Relaxed crystal structures

Ta5WSb2 (P4/mmm), relaxed in r2SCAN:
{"group": "P4/mmm", "cell": {"a": 4.979, "c": 5.945}, "sites": [["W", "1a", 0, 0, 0], ["Sb", "1b", 0, 0, 0.5], ["Ta", "1c", 0.5, 0.5, 0], ["Sb", "1d", 0.5, 0.5, 0.5], ["Ta", "4i", 0, 0.5, 0.2428]]}

Ta5WAs2 (P4/mmm), no spin, relaxed in r2SCAN:
{"group": "P4/mmm", "cell": {"a": 4.815, "c": 5.844}, "sites": [["W", "1a", 0, 0, 0], ["As", "1b", 0, 0, 0.5], ["Ta", "1c", 0.5, 0.5, 0], ["As", "1d", 0.5, 0.5, 0.5], ["Ta", "4i", 0, 0.5, 0.256]]}

KYPt2 (P4/mmm), relaxed in r2SCAN:
{"group": "P4/mmm", "cell": {"a": 3.463, "c": 7.901}, "sites": [["Y", "1a", 0, 0, 0], ["K", "1b", 0, 0, 0.5], ["Pt", "2h", 0.5, 0.5, 0.1981]]}

Y4Pt2BrCl (P4/mmm), relaxed in PBEsol:
{"group": "P4/mmm", "cell": {"a": 4.763, "c": 7.978}, "sites": [["Pt", "1a", 0, 0, 0], ["Cl", "1b", 0, 0, 0.5], ["Pt", "1c", 0.5, 0.5, 0], ["Br", "1d", 0.5, 0.5, 0.5], ["Y", "4i", 0, 0.5, 0.2157]]}

Hf2OsBi (P4/mmm), relaxed in r2SCAN:
{"group": "P4/mmm", "cell": {"a": 3.19, "c": 8.314}, "sites": [["Os", "1a", 0, 0, 0], ["Bi", "1b", 0, 0, 0.5], ["Hf", "2h", 0.5, 0.5, 0.199]]}

Hf2OsTl (P4/mmm), relaxed in r2SCAN:
{"group": "P4/mmm", "cell": {"a": 3.151, "c": 8.049}, "sites": [["Os", "1a", 0, 0, 0], ["Tl", "1b", 0, 0, 0.5], ["Hf", "2h", 0.5, 0.5, 0.2072]]}

SrHfPd2 (P4/mmm), relaxed in r2SCAN:
{"group": "P4/mmm", "cell": {"a": 3.409, "c": 7.464}, "sites": [["Hf", "1a", 0, 0, 0], ["Sr", "1b", 0, 0, 0.5], ["Pd", "2h", 0.5, 0.5, 0.191]]}

BaSrHf2Pd4 (P4/mmm), relaxed in PBEsol:
{"group": "P4/mmm", "cell": {"a": 4.806, "c": 7.494}, "sites": [["Hf", "1a", 0, 0, 0], ["Sr", "1b", 0, 0, 0.5], ["Hf", "1c", 0.5, 0.5, 0], ["Ba", "1d", 0.5, 0.5, 0.5], ["Pd", "4i", 0, 0.5, 0.1886]]}

BaSrSc2Rh4 (P4/mmm), relaxed in r2SCAN:
{"group": "P4/mmm", "cell": {"a": 4.647, "c": 7.423}, "sites": [["Sc", "1a", 0, 0, 0], ["Sr", "1b", 0, 0, 0.5], ["Sc", "1c", 0.5, 0.5, 0], ["Ba", "1d", 0.5, 0.5, 0.5], ["Rh", "4i", 0, 0.5, 0.2012]]}

Sc4RuRhPb2 (P4/mmm), relaxed in r2SCAN:
{"group": "P4/mmm", "cell": {"a": 4.575, "c": 7.829}, "sites": [["Ru", "1a", 0, 0, 0], ["Pb", "1b", 0, 0, 0.5], ["Rh", "1c", 0.5, 0.5, 0], ["Pb", "1d", 0.5, 0.5, 0.5], ["Sc", "4i", 0, 0.5, 0.2023]]}

K2YHfAu4 (P4/mmm), relaxed in PBEsol:
{"group": "P4/mmm", "cell": {"a": 4.977, "c": 8.03}, "sites": [["Y", "1a", 0, 0, 0], ["K", "1b", 0, 0, 0.5], ["Hf", "1c", 0.5, 0.5, 0], ["K", "1d", 0.5, 0.5, 0.5], ["Au", "4i", 0, 0.5, 0.1825]]}

Ba2HfZrPd4 (P4/mmm), relaxed in r2SCAN:
{"group": "P4/mmm", "cell": {"a": 4.88, "c": 7.749}, "sites": [["Zr", "1a", 0, 0, 0], ["Ba", "1b", 0, 0, 0.5], ["Hf", "1c", 0.5, 0.5, 0], ["Ba", "1d", 0.5, 0.5, 0.5], ["Pd", "4i", 0, 0.5, 0.182]]}

Na2RuRhGa4 (P4/mmm), relaxed in PBEsol:
{"group": "P4/mmm", "cell": {"a": 4.212, "c": 7.762}, "sites": [["Ru", "1a", 0, 0, 0], ["Na", "1b", 0, 0, 0.5], ["Rh", "1c", 0.5, 0.5, 0], ["Na", "1d", 0.5, 0.5, 0.5], ["Ga", "4i", 0, 0.5, 0.1947]]}

Ti5TaBi2 (P4/mmm), relaxed in r2SCAN:
{"group": "P4/mmm", "cell": {"a": 4.982, "c": 6.075}, "sites": [["Ta", "1a", 0, 0, 0], ["Bi", "1b", 0, 0, 0.5], ["Ti", "1c", 0.5, 0.5, 0], ["Bi", "1d", 0.5, 0.5, 0.5], ["Ti", "4i", 0, 0.5, 0.2377]]}

Ti4WMoBi2 (P4/mmm), relaxed in r2SCAN:
{"group": "P4/mmm", "cell": {"a": 4.91, "c": 5.991}, "sites": [["W", "1a", 0, 0, 0], ["Bi", "1b", 0, 0, 0.5], ["Mo", "1c", 0.5, 0.5, 0], ["Bi", "1d", 0.5, 0.5, 0.5], ["Ti", "4i", 0, 0.5, 0.228]]}

Hf6BiTe (P4/mmm), relaxed in r2SCAN:
{"group": "P4/mmm", "cell": {"a": 5.222, "c": 6.478}, "sites": [["Hf", "1a", 0, 0, 0], ["Bi", "1b", 0, 0, 0.5], ["Hf", "1c", 0.5, 0.5, 0], ["Te", "1d", 0.5, 0.5, 0.5], ["Hf", "4i", 0, 0.5, 0.2544]]}

Ti2ZnBi (P4/mmm), relaxed in r2SCAN:
{"group": "P4/mmm", "cell": {"a": 3.538, "c": 6.007}, "sites": [["Zn", "1a", 0, 0, 0], ["Bi", "1b", 0, 0, 0.5], ["Ti", "2h", 0.5, 0.5, 0.2424]]}

HfTi5Bi2 (P4/mmm), relaxed in r2SCAN:
{"group": "P4/mmm", "cell": {"a": 5.059, "c": 6.111}, "sites": [["Hf", "1a", 0, 0, 0], ["Bi", "1b", 0, 0, 0.5], ["Ti", "1c", 0.5, 0.5, 0], ["Bi", "1d", 0.5, 0.5, 0.5], ["Ti", "4i", 0, 0.5, 0.2429]]}
